Relaxed structures from a DFT study of a Si vacancy near the interface of pseudomorphic Si0.75Ge0.25 on Si(001)

They can include metastable forms and reference structures, such as a clean host or a free molecule. Learned potentials proposed many of the starting structures, and made any amorphous part.

A periodic cell (Ge30Si209, charge -2), relaxed in r2SCAN:
239
Lattice="12.174 0 0 0 12.174 0 0 0 32.9198" pbc="T T T"
Si 7.886 0.59 0.718
Si 11.521 1.844 0.737
Si 3.008 3.022 0.738
Si 6.654 4.271 0.719
Si 1.799 6.669 0.727
Si 5.448 7.912 0.726
Ge 0.581 10.306 0.741
Si 4.236 11.558 0.744
Ge 10.306 5.455 0.753
Ge 9.092 9.102 0.763
Si 3.624 1.208 2.117
Ge 7.272 2.428 2.123
Si 2.37 4.841 2.088
Si 6.079 6.096 2.083
Si 1.194 8.458 2.132
Si 4.828 9.722 2.106
Si 8.447 10.964 2.115
Ge 12.116 0.022 2.155
Si 10.909 3.615 2.163
Si 9.696 7.262 2.187
Si 1.816 0.607 3.502
Si 5.434 1.782 3.506
Si 0.561 4.264 3.486
Ge 4.219 5.491 3.454
Si 7.857 6.633 3.53
Si 11.545 7.873 3.509
Si 3.006 9.122 3.482
Si 6.647 10.334 3.472
Si 9.102 3.003 3.56
Ge 10.22 11.587 3.591
Si 7.274 8.501 4.809
Si 2.444 10.963 4.838
Ge 1.139 2.427 4.907
Ge 4.826 3.633 4.902
Si 12.124 6.05 4.897
Si 3.585 7.311 4.862
Si 10.947 9.7 4.852
Si 6.086 12.148 4.862
Si 9.557 1.239 5.045
Ge 8.397 4.77 5.014
Si 1.792 6.662 6.244
Ge 5.46 7.888 6.223
Ge 9.12 9.068 6.221
Ge 0.604 10.37 6.235
Si 4.241 11.633 6.193
Si 11.458 1.818 6.311
Si 2.993 3.018 6.285
Si 10.319 5.414 6.298
Si 7.669 0.731 6.446
Si 6.555 4.048 6.501
Si 3.962 1.332 7.59
Si 2.396 4.851 7.636
Si 6.037 6.04 7.625
Si 9.702 7.234 7.635
Si 1.214 8.502 7.589
Ge 4.916 9.818 7.6
Ge 8.555 10.989 7.602
Si 0.081 0.062 7.656
Si 10.791 3.589 7.712
Si 6.441 2.176 8.223
Si 2.021 0.703 8.915
Si 8.841 2.932 9.012
Si 0.547 4.239 8.994
Si 4.247 5.438 9.013
Si 7.883 6.62 8.981
Ge 11.556 7.916 8.999
Ge 3.031 9.167 8.986
Si 6.753 10.38 9.025
Si 10.418 11.606 9.013
Ge 6.251 0.268 10.118
Si 5.088 3.556 10.152
Si 1.338 2.465 10.322
Si 2.448 11.047 10.327
Si 9.763 1.24 10.368
Si 8.503 4.824 10.364
Si 0.045 6.077 10.375
Ge 3.673 7.289 10.393
Ge 7.337 8.5 10.363
Si 10.988 9.785 10.393
Si 3.215 3.073 11.611
Ge 4.364 11.688 11.605
Ge 11.661 1.808 11.7
Si 6.685 4.287 11.731
Ge 10.342 5.518 11.718
Si 0.668 10.376 11.726
Si 7.981 0.618 11.755
Si 1.837 6.685 11.774
Si 5.523 7.889 11.78
Si 9.168 9.171 11.759
Si 3.675 1.272 13.062
Si 7.359 2.468 13.078
Ge 11.005 3.662 13.14
Si 2.53 4.847 13.065
Si 6.123 6.081 13.149
Si 9.732 7.35 13.122
Si 1.278 8.551 13.091
Ge 4.932 9.791 13.09
Si 8.562 10.983 13.136
Si 0.053 12.151 13.133
Si 1.891 0.594 14.456
Ge 5.516 1.847 14.483
Si 9.128 3.083 14.496
Si 0.715 4.262 14.458
Si 4.292 5.493 14.501
Si 7.937 6.721 14.509
Ge 11.592 7.969 14.482
Si 3.078 9.15 14.487
Si 6.761 10.372 14.522
Si 10.393 11.566 14.489
Ge 9.75 1.234 15.878
Ge 1.273 2.427 15.872
Si 4.904 3.69 15.89
Si 8.549 4.897 15.876
Ge 0.068 6.078 15.876
Si 3.69 7.326 15.86
Si 7.34 8.54 15.883
Si 10.979 9.787 15.903
Si 2.471 10.965 15.859
Si 6.114 12.17 15.891
Si 6.728 4.285 17.249
Si 5.509 7.929 17.24
Si 0.645 10.375 17.245
Si 4.283 11.568 17.245
Si 7.909 0.607 17.275
Si 11.594 1.841 17.275
Si 3.107 3.064 17.271
Si 10.368 5.477 17.253
Si 1.897 6.725 17.268
Si 9.158 9.147 17.256
Si 0.026 0.011 18.626
Si 3.684 1.222 18.621
Si 7.321 2.45 18.621
Si 10.977 3.663 18.629
Si 2.47 4.885 18.628
Si 6.11 6.104 18.617
Si 9.767 7.313 18.613
Si 1.247 8.545 18.617
Si 4.888 9.746 18.616
Si 8.537 10.961 18.632
Si 1.851 0.622 19.987
Si 5.5 1.834 19.992
Si 9.147 3.05 19.989
Si 0.633 4.277 19.986
Si 4.29 5.49 19.994
Si 7.936 6.708 19.982
Si 11.59 7.924 19.979
Si 3.065 9.143 19.99
Si 6.709 10.351 19.991
Si 10.367 11.572 19.988
Si 6.101 0.004 21.356
Si 9.751 1.222 21.354
Si 1.232 2.446 21.351
Si 4.884 3.658 21.357
Si 8.533 4.877 21.35
Si 0.015 6.098 21.351
Si 3.666 7.313 21.355
Si 7.316 8.525 21.355
Si 10.969 9.743 21.351
Si 2.45 10.967 21.355
Si 7.925 0.61 22.721
Si 11.576 1.833 22.716
Si 3.053 3.051 22.72
Si 6.708 4.265 22.72
Si 10.358 5.485 22.715
Si 1.837 6.703 22.72
Si 5.489 7.917 22.722
Si 9.141 9.134 22.719
Si 0.619 10.354 22.717
Si 4.272 11.572 22.721
Si 0.002 0.003 24.083
Si 3.654 1.221 24.085
Si 7.308 2.434 24.085
Si 10.959 3.656 24.082
Si 2.436 4.873 24.086
Si 6.089 6.087 24.086
Si 9.741 7.305 24.084
Si 1.219 8.526 24.085
Si 4.872 9.742 24.085
Si 8.525 10.957 24.087
Si 1.825 0.61 25.45
Si 5.478 1.826 25.449
Si 9.132 3.042 25.448
Si 11.565 7.914 25.45
Si 3.043 9.133 25.45
Si 0.608 4.262 25.451
Si 4.26 5.478 25.45
Si 7.914 6.695 25.451
Si 6.695 10.348 25.451
Si 10.349 11.567 25.451
Si 9.732 1.216 26.818
Si 1.208 2.433 26.818
Si 4.86 3.648 26.815
Si 8.512 4.864 26.815
Si 12.165 6.085 26.817
Si 3.643 7.303 26.813
Si 7.297 8.519 26.816
Si 10.949 9.737 26.817
Si 2.426 10.956 26.816
Si 6.076 12.171 26.817
Si 7.9 0.605 28.18
Si 11.555 1.821 28.186
Si 3.033 3.039 28.182
Si 6.683 4.254 28.18
Si 10.336 5.47 28.179
Si 1.817 6.693 28.181
Si 5.466 7.909 28.177
Si 9.12 9.129 28.181
Si 0.6 10.343 28.182
Si 4.247 11.564 28.185
Si 7.28 2.425 29.548
Si 2.416 4.864 29.546
Si 6.062 6.078 29.542
Si 9.716 7.294 29.54
Si 1.203 8.516 29.548
Si 4.852 9.73 29.544
Si 8.503 10.954 29.549
Si 3.63 1.214 29.554
Si 10.938 3.645 29.552
Si 12.157 12.164 29.55
Si 1.801 0.601 30.922
Si 5.453 1.82 30.922
Si 9.104 3.031 30.911
Si 0.592 4.253 30.915
Si 4.237 5.47 30.914
Si 7.884 6.689 30.902
Si 11.542 7.896 30.901
Si 3.029 9.121 30.917
Si 6.672 10.344 30.91
Si 10.328 11.558 30.916
Si 9.713 1.209 32.285
Si 1.184 2.426 32.29
Si 4.83 3.644 32.288
Si 8.467 4.856 32.261
Si 12.157 6.081 32.273
Si 3.625 7.29 32.287
Si 7.254 8.507 32.266
Si 10.921 9.712 32.258
Si 2.433 10.952 32.279
Si 6.058 12.163 32.285

A periodic cell (Ge30Si209, charge -2), relaxed in r2SCAN:
239
Lattice="12.174 0 0 0 12.174 0 0 0 32.9198" pbc="T T T"
Si 7.901 0.635 0.718
Si 11.554 1.881 0.72
Si 3.027 3.068 0.742
Si 6.669 4.32 0.721
Ge 10.327 5.507 0.741
Si 5.457 7.968 0.746
Ge 9.102 9.18 0.748
Ge 0.603 10.348 0.731
Si 4.257 11.602 0.746
Si 1.819 6.731 0.752
Ge 12.152 0.061 2.142
Si 3.648 1.252 2.116
Ge 7.291 2.476 2.12
Si 10.954 3.662 2.128
Si 2.4 4.891 2.097
Si 6.093 6.145 2.089
Si 9.736 7.35 2.142
Si 4.848 9.788 2.136
Si 8.449 11.024 2.135
Si 1.224 8.536 2.161
Si 1.847 0.641 3.499
Si 5.451 1.841 3.511
Si 9.151 3.063 3.508
Si 0.585 4.31 3.481
Ge 4.242 5.534 3.486
Si 7.901 6.757 3.467
Si 11.559 7.941 3.507
Si 3.035 9.213 3.533
Si 6.649 10.424 3.527
Ge 10.258 11.629 3.572
Si 7.283 8.568 4.822
Si 6.059 0.074 4.934
Ge 1.187 2.464 4.88
Ge 4.856 3.665 4.936
Ge 8.524 4.917 4.868
Si 12.166 6.117 4.877
Si 3.609 7.375 4.877
Si 10.951 9.753 4.872
Si 2.486 11.064 4.92
Si 9.639 1.307 4.993
Si 1.814 6.711 6.24
Ge 5.471 7.961 6.247
Si 11.519 1.852 6.291
Si 2.994 3.048 6.313
Si 6.726 4.289 6.298
Si 10.373 5.497 6.273
Ge 9.106 9.144 6.253
Ge 0.612 10.397 6.252
Si 7.78 0.794 6.385
Si 4.245 11.789 6.362
Si 2.441 4.898 7.614
Si 6.062 6.094 7.621
Si 9.702 7.284 7.64
Si 1.21 8.516 7.6
Ge 4.869 9.87 7.644
Si 12.159 0.047 7.664
Si 10.963 3.675 7.657
Ge 8.482 11.055 7.66
Si 3.739 1.451 7.86
Si 7.095 2.587 7.867
Si 4.364 5.155 8.947
Si 1.841 0.616 8.982
Si 9.114 3.075 8.987
Si 0.643 4.245 9.003
Si 7.879 6.691 8.989
Ge 11.558 7.914 9.012
Ge 3.04 9.059 9.022
Si 10.357 11.601 9.039
Si 6.64 10.547 9.076
Si 5.162 2.84 9.697
Ge 6.009 0.367 10.37
Si 9.703 1.239 10.376
Si 1.268 2.415 10.377
Si 8.486 4.864 10.369
Si 0.047 6.057 10.376
Ge 3.73 7.078 10.352
Ge 7.281 8.593 10.364
Si 10.951 9.768 10.409
Si 2.408 10.949 10.369
Si 3.246 2.929 11.537
Si 6.611 4.053 11.53
Ge 11.586 1.781 11.733
Ge 10.339 5.497 11.724
Si 7.932 0.603 11.79
Si 1.861 6.602 11.762
Si 5.513 7.798 11.763
Si 9.136 9.148 11.77
Si 0.628 10.314 11.754
Ge 4.26 11.545 11.753
Si 2.542 4.725 13.012
Si 6.107 5.906 13.016
Si 3.598 1.207 13.109
Si 7.351 2.451 13.094
Si 9.705 7.314 13.12
Si 1.268 8.472 13.086
Ge 4.886 9.648 13.145
Si 8.537 10.951 13.143
Si 0.017 12.111 13.146
Ge 10.969 3.64 13.164
Si 0.717 4.206 14.439
Si 4.287 5.417 14.447
Si 7.887 6.622 14.446
Si 1.838 0.545 14.501
Ge 5.486 1.797 14.471
Si 9.105 3.052 14.524
Ge 11.574 7.913 14.477
Si 3.032 9.065 14.528
Si 6.732 10.311 14.519
Si 10.364 11.524 14.502
Si 7.315 8.459 15.845
Ge 9.731 1.196 15.889
Ge 1.238 2.39 15.892
Si 4.886 3.642 15.879
Si 8.526 4.864 15.885
Ge 0.059 6.021 15.865
Si 3.675 7.235 15.851
Si 10.965 9.735 15.9
Si 2.439 10.906 15.876
Si 6.089 12.123 15.882
Si 6.704 4.246 17.248
Si 5.49 7.878 17.224
Si 9.133 9.084 17.232
Si 4.262 11.527 17.243
Si 7.884 0.564 17.271
Si 11.567 1.806 17.293
Si 3.089 3.028 17.269
Si 10.355 5.439 17.25
Si 1.882 6.666 17.268
Si 0.619 10.327 17.259
Si 3.669 1.187 18.617
Si 7.303 2.413 18.617
Si 10.955 3.632 18.638
Si 2.454 4.841 18.637
Si 6.095 6.068 18.616
Si 9.759 7.276 18.611
Si 1.238 8.497 18.616
Si 4.877 9.703 18.604
Si 8.52 10.911 18.613
Si 0.01 12.148 18.633
Si 1.838 0.594 19.988
Si 5.484 1.806 19.99
Si 9.126 3.022 19.991
Si 0.615 4.247 19.991
Si 4.275 5.464 19.995
Si 7.924 6.678 19.978
Si 11.579 7.893 19.98
Si 3.055 9.113 19.985
Si 6.696 10.318 19.982
Si 10.347 11.537 19.981
Si 9.739 1.194 21.349
Si 10.963 9.719 21.349
Si 6.094 12.152 21.349
Si 1.221 2.42 21.353
Si 4.875 3.636 21.357
Si 8.522 4.854 21.352
Si 0.006 6.074 21.355
Si 3.659 7.291 21.356
Si 7.31 8.501 21.352
Si 2.445 10.942 21.351
Si 7.914 0.594 22.718
Si 11.564 1.815 22.714
Si 3.044 3.038 22.719
Si 6.697 4.252 22.722
Si 10.348 5.47 22.716
Si 1.829 6.691 22.72
Si 5.483 7.904 22.72
Si 9.134 9.12 22.717
Si 0.612 10.341 22.714
Si 4.266 11.558 22.718
Si 3.653 1.213 24.082
Si 7.306 2.425 24.083
Si 10.956 3.645 24.081
Si 2.434 4.866 24.085
Si 6.087 6.08 24.087
Si 9.739 7.297 24.084
Si 1.217 8.519 24.084
Si 4.873 9.734 24.083
Si 8.525 10.948 24.086
Si 0 12.168 24.082
Si 1.823 0.614 25.448
Si 5.476 1.828 25.448
Si 9.128 3.043 25.449
Si 0.604 4.265 25.449
Si 11.562 7.916 25.449
Si 3.042 9.136 25.447
Si 6.695 10.349 25.45
Si 4.257 5.481 25.45
Si 7.911 6.696 25.451
Si 10.347 11.569 25.451
Si 6.082 0.004 26.814
Si 9.738 1.224 26.819
Si 1.215 2.444 26.816
Si 4.866 3.657 26.814
Si 8.516 4.87 26.816
Si 12.168 6.093 26.817
Si 3.646 7.311 26.812
Si 7.302 8.525 26.816
Si 10.954 9.745 26.817
Si 2.432 10.965 26.813
Si 7.904 0.622 28.179
Si 11.562 1.845 28.185
Si 3.039 3.06 28.182
Si 6.686 4.272 28.183
Si 10.338 5.488 28.182
Si 1.82 6.713 28.181
Si 5.47 7.925 28.176
Si 9.124 9.145 28.182
Si 0.605 10.363 28.179
Si 4.253 11.581 28.181
Si -0.001 0.018 29.544
Si 3.646 1.237 29.549
Si 7.293 2.447 29.548
Si 2.43 4.891 29.547
Si 6.07 6.102 29.545
Si 9.725 7.317 29.544
Si 1.212 8.542 29.548
Si 4.861 9.753 29.541
Si 8.513 10.975 29.547
Si 10.951 3.672 29.557
Si 1.82 0.634 30.915
Si 5.466 1.852 30.922
Si 9.116 3.063 30.913
Si 0.608 4.292 30.918
Si 4.246 5.508 30.924
Si 7.89 6.723 30.907
Si 11.551 7.933 30.903
Si 3.039 9.153 30.915
Si 6.68 10.374 30.907
Si 10.342 11.597 30.904
Si 10.938 9.764 32.248
Si 6.076 0.023 32.283
Si 9.732 1.243 32.284
Si 1.213 2.463 32.281
Si 4.848 3.681 32.29
Si 8.482 4.893 32.261
Si 0.011 6.129 32.28
Si 3.639 7.338 32.299
Si 7.262 8.546 32.271
Si 2.456 10.99 32.275

A periodic cell (Ge30Si209), relaxed in r2SCAN:
239
Lattice="12.174 0 0 0 12.174 0 0 0 32.9198" pbc="T T T"
Si 7.908 0.593 0.714
Si 11.558 1.85 0.726
Si 3.038 3.03 0.736
Si 6.676 4.279 0.714
Ge 10.338 5.468 0.742
Si 1.842 6.69 0.75
Si 5.467 7.92 0.741
Ge 0.626 10.308 0.72
Si 4.267 11.564 0.739
Ge 9.102 9.115 0.761
Ge 0.012 0.022 2.123
Si 3.662 1.215 2.109
Ge 7.298 2.435 2.112
Si 10.956 3.628 2.141
Si 2.413 4.845 2.096
Si 6.1 6.095 2.089
Si 4.856 9.741 2.119
Si 8.46 10.975 2.123
Si 9.727 7.276 2.171
Si 1.245 8.496 2.15
Si 1.871 0.611 3.503
Si 5.466 1.791 3.504
Si 9.144 3.018 3.515
Si 0.599 4.272 3.484
Ge 4.255 5.485 3.486
Si 7.886 6.649 3.513
Si 11.579 7.888 3.484
Si 3.054 9.174 3.529
Si 6.66 10.351 3.506
Ge 10.298 11.563 3.526
Si 7.293 8.499 4.815
Si 10.992 9.703 4.835
Si 6.085 0.006 4.9
Si 9.71 1.239 4.926
Ge 1.202 2.43 4.892
Ge 4.861 3.606 4.939
Si 12.153 6.073 4.867
Si 3.607 7.324 4.864
Si 2.511 11.034 4.918
Ge 8.466 4.787 4.973
Si 1.793 6.704 6.225
Ge 5.478 7.873 6.23
Ge 9.163 9.04 6.196
Ge 0.63 10.382 6.238
Si 7.895 0.611 6.282
Si 11.53 1.822 6.282
Si 3.008 3.057 6.332
Si 10.363 5.439 6.271
Si 4.297 11.747 6.36
Si 6.642 4.076 6.462
Si 0.013 0.038 7.644
Si 10.938 3.632 7.646
Si 2.383 4.909 7.615
Si 9.722 7.228 7.63
Si 1.208 8.512 7.592
Ge 4.906 9.807 7.618
Ge 8.589 10.922 7.598
Si 6.057 6.019 7.652
Si 3.736 1.432 7.846
Si 7.205 2.172 7.907
Si 1.839 0.671 8.997
Si 9.119 2.992 9.019
Si 0.588 4.265 9.009
Si 4.218 5.424 8.987
Si 7.892 6.644 8.974
Ge 11.555 7.916 9.003
Ge 3.017 9.155 8.994
Si 6.751 10.392 8.994
Si 10.398 11.578 9.028
Ge 6.269 0.331 10.03
Si 4.748 3.465 10.161
Si 8.458 4.821 10.342
Si 9.781 1.212 10.393
Si 1.222 2.461 10.378
Si 0.004 6.075 10.383
Ge 3.646 7.27 10.403
Ge 7.328 8.519 10.37
Si 10.979 9.768 10.406
Si 2.413 11.022 10.351
Si 6.592 4.157 11.604
Ge 4.344 11.732 11.56
Si 7.959 0.635 11.73
Si 3.037 3.07 11.72
Ge 10.294 5.5 11.725
Ge 11.601 1.804 11.776
Si 1.794 6.682 11.781
Si 5.5 7.882 11.763
Si 9.156 9.162 11.766
Si 0.642 10.361 11.755
Si 3.633 1.255 13.086
Si 7.309 2.454 13.069
Si 2.443 4.877 13.125
Si 6.069 6.012 13.066
Si 9.697 7.334 13.125
Si 1.245 8.54 13.107
Ge 4.918 9.804 13.062
Si 8.529 10.979 13.114
Ge 10.945 3.668 13.176
Si 0.028 12.136 13.161
Si 1.859 0.575 14.483
Ge 5.48 1.837 14.489
Si 9.07 3.08 14.507
Si 0.648 4.263 14.503
Si 4.266 5.481 14.489
Si 7.882 6.676 14.466
Ge 11.557 7.952 14.491
Si 3.056 9.157 14.475
Si 6.734 10.371 14.508
Si 10.351 11.565 14.49
Si 3.679 7.327 15.844
Si 7.3 8.514 15.848
Ge 9.711 1.23 15.88
Ge 1.243 2.419 15.886
Si 4.875 3.685 15.891
Si 8.504 4.894 15.881
Ge 0.025 6.08 15.908
Si 10.94 9.778 15.898
Si 2.446 10.95 15.873
Si 6.087 12.161 15.891
Si 5.486 7.925 17.235
Si 9.118 9.125 17.238
Si 0.611 10.364 17.244
Si 4.26 11.562 17.25
Si 7.879 0.599 17.279
Si 11.56 1.833 17.278
Si 3.082 3.061 17.275
Si 6.695 4.28 17.258
Si 10.325 5.472 17.265
Si 1.88 6.725 17.261
Si 0 0.004 18.625
Si 3.664 1.219 18.622
Si 7.298 2.445 18.624
Si 10.951 3.658 18.632
Si 2.453 4.886 18.627
Si 6.087 6.104 18.619
Si 9.736 7.311 18.617
Si 1.226 8.54 18.616
Si 4.871 9.741 18.617
Si 8.51 10.945 18.622
Si 1.83 0.617 19.984
Si 5.481 1.83 19.996
Si 9.126 3.043 19.992
Si 0.614 4.276 19.981
Si 4.27 5.49 19.997
Si 7.912 6.705 19.988
Si 11.57 7.918 19.976
Si 3.047 9.141 19.988
Si 6.691 10.345 19.993
Si 10.344 11.559 19.982
Si 1.219 2.445 21.346
Si 10.957 9.739 21.35
Si 6.089 0.002 21.357
Si 9.736 1.214 21.35
Si 4.871 3.658 21.358
Si 8.519 4.874 21.352
Si 0.001 6.096 21.35
Si 3.651 7.314 21.357
Si 7.302 8.524 21.36
Si 2.438 10.966 21.353
Si 7.915 0.607 22.721
Si 11.565 1.829 22.711
Si 3.042 3.05 22.718
Si 6.697 4.263 22.722
Si 10.348 5.482 22.714
Si 1.824 6.702 22.719
Si 5.477 7.916 22.724
Si 9.132 9.132 22.72
Si 0.609 10.352 22.715
Si 4.262 11.571 22.721
Si -0.001 0.004 24.081
Si 3.65 1.223 24.084
Si 7.305 2.435 24.085
Si 10.955 3.654 24.08
Si 2.431 4.873 24.084
Si 6.085 6.088 24.087
Si 9.739 7.305 24.084
Si 1.215 8.527 24.084
Si 4.869 9.744 24.086
Si 8.524 10.957 24.088
Si 1.824 0.613 25.448
Si 5.477 1.827 25.448
Si 9.131 3.043 25.449
Si 0.605 4.262 25.449
Si 4.258 5.479 25.449
Si 7.914 6.695 25.45
Si 11.563 7.915 25.45
Si 3.041 9.134 25.448
Si 6.696 10.348 25.451
Si 10.35 11.569 25.452
Si 6.083 0 26.815
Si 9.739 1.22 26.82
Si 1.214 2.437 26.817
Si 4.867 3.652 26.813
Si 8.519 4.867 26.815
Si 12.17 6.088 26.816
Si 3.648 7.306 26.811
Si 7.306 8.521 26.814
Si 10.956 9.741 26.816
Si 2.432 10.96 26.814
Si 7.909 0.607 28.18
Si 11.565 1.828 28.189
Si 3.042 3.046 28.179
Si 6.691 4.257 28.179
Si 10.344 5.474 28.181
Si 1.824 6.698 28.179
Si 5.477 7.91 28.172
Si 9.13 9.131 28.182
Si 0.609 10.348 28.181
Si 4.256 11.566 28.18
Si 3.647 1.22 29.547
Si 7.297 2.43 29.546
Si 2.433 4.873 29.544
Si 6.077 6.083 29.54
Si 9.733 7.299 29.544
Si 1.217 8.524 29.548
Si 4.869 9.734 29.536
Si 8.518 10.956 29.548
Si -0.001 12.17 29.549
Si 10.956 3.655 29.557
Si 1.824 0.609 30.914
Si 5.471 1.824 30.916
Si 9.123 3.035 30.912
Si 0.615 4.268 30.918
Si 4.255 5.479 30.915
Si 7.899 6.693 30.903
Si 11.561 7.905 30.906
Si 3.052 9.124 30.909
Si 6.687 10.345 30.907
Si 10.345 11.563 30.914
Si 9.738 1.212 32.286
Si 1.215 2.437 32.282
Si 4.854 3.651 32.282
Si 8.491 4.861 32.26
Si 0.022 6.1 32.284
Si 3.652 7.302 32.29
Si 7.268 8.51 32.267
Si 10.941 9.723 32.262
Si 2.469 10.96 32.263
Si 6.082 12.168 32.277

A periodic cell (Ge30Si209), relaxed in r2SCAN:
239
Lattice="12.174 0 0 0 12.174 0 0 0 32.9198" pbc="T T T"
Si 7.913 0.601 0.709
Si 11.562 1.852 0.723
Si 3.038 3.026 0.731
Si 6.684 4.281 0.714
Si 1.829 6.679 0.737
Si 5.47 7.924 0.741
Ge 9.12 9.135 0.745
Ge 0.613 10.322 0.732
Si 4.266 11.566 0.738
Ge 10.358 5.458 0.755
Ge 12.161 0.04 2.148
Si 3.659 1.214 2.111
Ge 7.308 2.44 2.114
Si 2.408 4.838 2.09
Si 6.103 6.097 2.087
Si 9.752 7.3 2.143
Si 1.225 8.482 2.128
Si 4.859 9.746 2.119
Si 8.469 10.987 2.117
Si 10.988 3.614 2.165
Si 1.867 0.607 3.507
Si 5.468 1.795 3.499
Si 9.156 3.026 3.52
Si 0.64 4.245 3.527
Ge 4.248 5.468 3.473
Si 7.909 6.706 3.464
Si 11.579 7.893 3.497
Si 3.038 9.131 3.486
Si 6.671 10.378 3.498
Ge 10.264 11.597 3.57
Si 3.606 7.303 4.846
Si 7.3 8.528 4.797
Si 10.96 9.712 4.848
Si 6.083 0.02 4.903
Ge 4.879 3.608 4.936
Ge 8.535 4.877 4.889
Si 0.014 6.073 4.875
Si 2.457 10.963 4.851
Si 9.65 1.276 5.003
Ge 1.278 2.401 4.974
Si 1.836 6.652 6.242
Ge 5.48 7.879 6.18
Ge 9.121 9.107 6.222
Ge 0.612 10.349 6.237
Si 4.252 11.595 6.241
Si 11.535 1.825 6.306
Si 6.711 4.256 6.319
Si 10.388 5.477 6.267
Si 7.768 0.746 6.399
Si 3.152 2.944 6.452
Si 10.96 3.664 7.649
Si 2.462 4.844 7.645
Si 6.087 6.09 7.611
Si 9.722 7.269 7.625
Si 1.213 8.476 7.589
Ge 4.88 9.742 7.581
Ge 8.505 11.005 7.633
Si 12.171 0.01 7.651
Si 3.827 1.078 7.846
Si 7.106 2.568 7.892
Si 1.842 0.582 9.001
Si 9.113 3.081 9.009
Si 0.628 4.255 9.009
Si 4.308 5.426 8.979
Si 7.903 6.679 8.975
Ge 11.556 7.916 9.009
Ge 3.01 9.119 8.998
Si 6.66 10.385 8.995
Si 10.36 11.587 9.028
Ge 5.846 0.193 10.07
Si 5.114 3.548 10.145
Si 9.705 1.241 10.348
Si 1.282 2.429 10.342
Si 8.529 4.897 10.374
Si 0.048 6.076 10.38
Ge 3.676 7.246 10.405
Ge 7.296 8.533 10.373
Si 10.932 9.764 10.404
Si 2.34 10.94 10.391
Si 7.798 0.684 11.61
Si 3.196 3.007 11.595
Ge 11.59 1.8 11.725
Si 6.71 4.28 11.713
Ge 10.354 5.54 11.745
Ge 4.21 11.573 11.708
Si 1.831 6.658 11.782
Si 5.499 7.877 11.783
Si 9.115 9.179 11.766
Si 0.576 10.317 11.775
Si 8.449 11.031 13.048
Si 3.622 1.24 13.092
Si 7.313 2.461 13.072
Si 2.521 4.811 13.055
Si 6.098 6.067 13.136
Si 9.7 7.361 13.134
Si 1.237 8.507 13.117
Si 12.171 12.137 13.142
Ge 10.968 3.662 13.157
Ge 4.88 9.72 13.151
Si 10.3 11.58 14.448
Si 1.83 0.585 14.477
Ge 5.476 1.835 14.486
Si 9.092 3.067 14.497
Si 0.696 4.239 14.458
Si 4.271 5.47 14.493
Si 7.91 6.704 14.505
Ge 11.555 7.949 14.505
Si 3.018 9.115 14.524
Si 6.725 10.374 14.513
Ge 9.712 1.225 15.882
Ge 1.237 2.418 15.89
Si 4.877 3.678 15.895
Si 8.514 4.882 15.876
Ge 0.043 6.056 15.882
Si 3.66 7.295 15.871
Si 7.312 8.533 15.869
Si 10.92 9.795 15.875
Si 2.431 10.955 15.869
Si 6.081 12.163 15.895
Si 5.484 7.922 17.234
Si 9.127 9.136 17.25
Si 0.592 10.376 17.234
Si 4.25 11.561 17.247
Si 7.876 0.599 17.28
Si 11.557 1.831 17.283
Si 3.079 3.055 17.276
Si 6.7 4.274 17.255
Si 10.34 5.455 17.253
Si 1.867 6.705 17.277
Si 12.172 0.005 18.631
Si 3.661 1.216 18.625
Si 7.298 2.443 18.627
Si 10.95 3.652 18.638
Si 2.448 4.873 18.638
Si 6.091 6.1 18.616
Si 9.747 7.302 18.606
Si 1.213 8.541 18.605
Si 4.864 9.739 18.613
Si 8.512 10.95 18.631
Si 1.829 0.615 19.988
Si 5.48 1.828 19.996
Si 9.124 3.041 19.996
Si 0.611 4.267 19.991
Si 4.272 5.486 19.995
Si 7.919 6.701 19.98
Si 11.568 7.916 19.976
Si 3.038 9.14 19.98
Si 6.687 10.343 19.99
Si 10.343 11.563 19.99
Si 6.088 -0.001 21.356
Si 9.736 1.215 21.357
Si 1.218 2.439 21.354
Si 4.872 3.656 21.358
Si 8.52 4.874 21.352
Si 0.001 6.094 21.351
Si 3.649 7.313 21.35
Si 7.304 8.521 21.353
Si 10.955 9.737 21.35
Si 2.436 10.962 21.353
Si 7.913 0.605 22.723
Si 11.565 1.827 22.718
Si 3.043 3.049 22.72
Si 6.698 4.263 22.722
Si 10.348 5.482 22.715
Si 1.826 6.7 22.718
Si 5.477 7.915 22.717
Si 9.13 9.13 22.718
Si 0.608 10.349 22.715
Si 4.261 11.568 22.72
Si -0.001 0.001 24.083
Si 3.651 1.221 24.084
Si 7.305 2.434 24.084
Si 10.956 3.655 24.082
Si 2.433 4.874 24.084
Si 6.084 6.089 24.084
Si 9.738 7.304 24.084
Si 1.217 8.525 24.084
Si 4.87 9.741 24.084
Si 8.523 10.955 24.088
Si 1.825 0.611 25.448
Si 5.478 1.826 25.448
Si 9.131 3.043 25.449
Si 0.607 4.264 25.448
Si 4.259 5.479 25.449
Si 7.912 6.696 25.449
Si 11.564 7.914 25.449
Si 3.044 9.133 25.448
Si 6.695 10.347 25.451
Si 10.349 11.566 25.451
Si 6.084 -0.001 26.814
Si 9.739 1.218 26.817
Si 1.217 2.438 26.814
Si 4.869 3.652 26.812
Si 8.519 4.868 26.814
Si 12.172 6.089 26.816
Si 3.652 7.306 26.813
Si 7.304 8.521 26.816
Si 10.956 9.739 26.816
Si 2.434 10.959 26.813
Si 7.909 0.608 28.178
Si 11.567 1.829 28.18
Si 3.045 3.045 28.178
Si 6.693 4.258 28.18
Si 10.345 5.476 28.179
Si 1.827 6.698 28.178
Si 5.478 7.91 28.179
Si 9.13 9.131 28.181
Si 0.61 10.347 28.178
Si 4.258 11.565 28.181
Si 0.002 0 29.54
Si 3.65 1.22 29.546
Si 7.299 2.431 29.545
Si 10.957 3.653 29.549
Si 2.438 4.873 29.542
Si 6.083 6.083 29.546
Si 9.734 7.301 29.543
Si 1.219 8.523 29.546
Si 4.867 9.735 29.541
Si 8.518 10.958 29.546
Si 1.825 0.608 30.91
Si 5.474 1.826 30.916
Si 9.126 3.038 30.908
Si 0.616 4.261 30.908
Si 4.258 5.48 30.918
Si 7.909 6.693 30.91
Si 11.563 7.907 30.902
Si 3.046 9.126 30.915
Si 6.689 10.347 30.908
Si 10.349 11.572 30.903
Si 10.949 9.737 32.247
Si 9.742 1.219 32.28
Si 1.218 2.434 32.276
Si 4.859 3.651 32.283
Si 8.505 4.859 32.268
Si 0.021 6.091 32.27
Si 3.65 7.304 32.293
Si 7.274 8.513 32.27
Si 2.462 10.965 32.27
Si 6.084 12.171 32.279
